Relaxed crystal structures

AgCoF5 (P-1), relaxed in r2SCAN+U:
{"group": "P-1", "cell": {"a": 5.402, "b": 5.119, "c": 3.867, "alpha": 70.7, "beta": 106.48, "gamma": 86.53}, "sites": [["Co", "1a", 0, 0, 0], ["Ag", "1e", 0.5, 0.5, 0], ["F", "1b", 0, 0, 0.5], ["F", "2i", 0.1708, 0.3049, 0.9307], ["F", "2i", 0.3364, 0.7478, 0.2425]]}
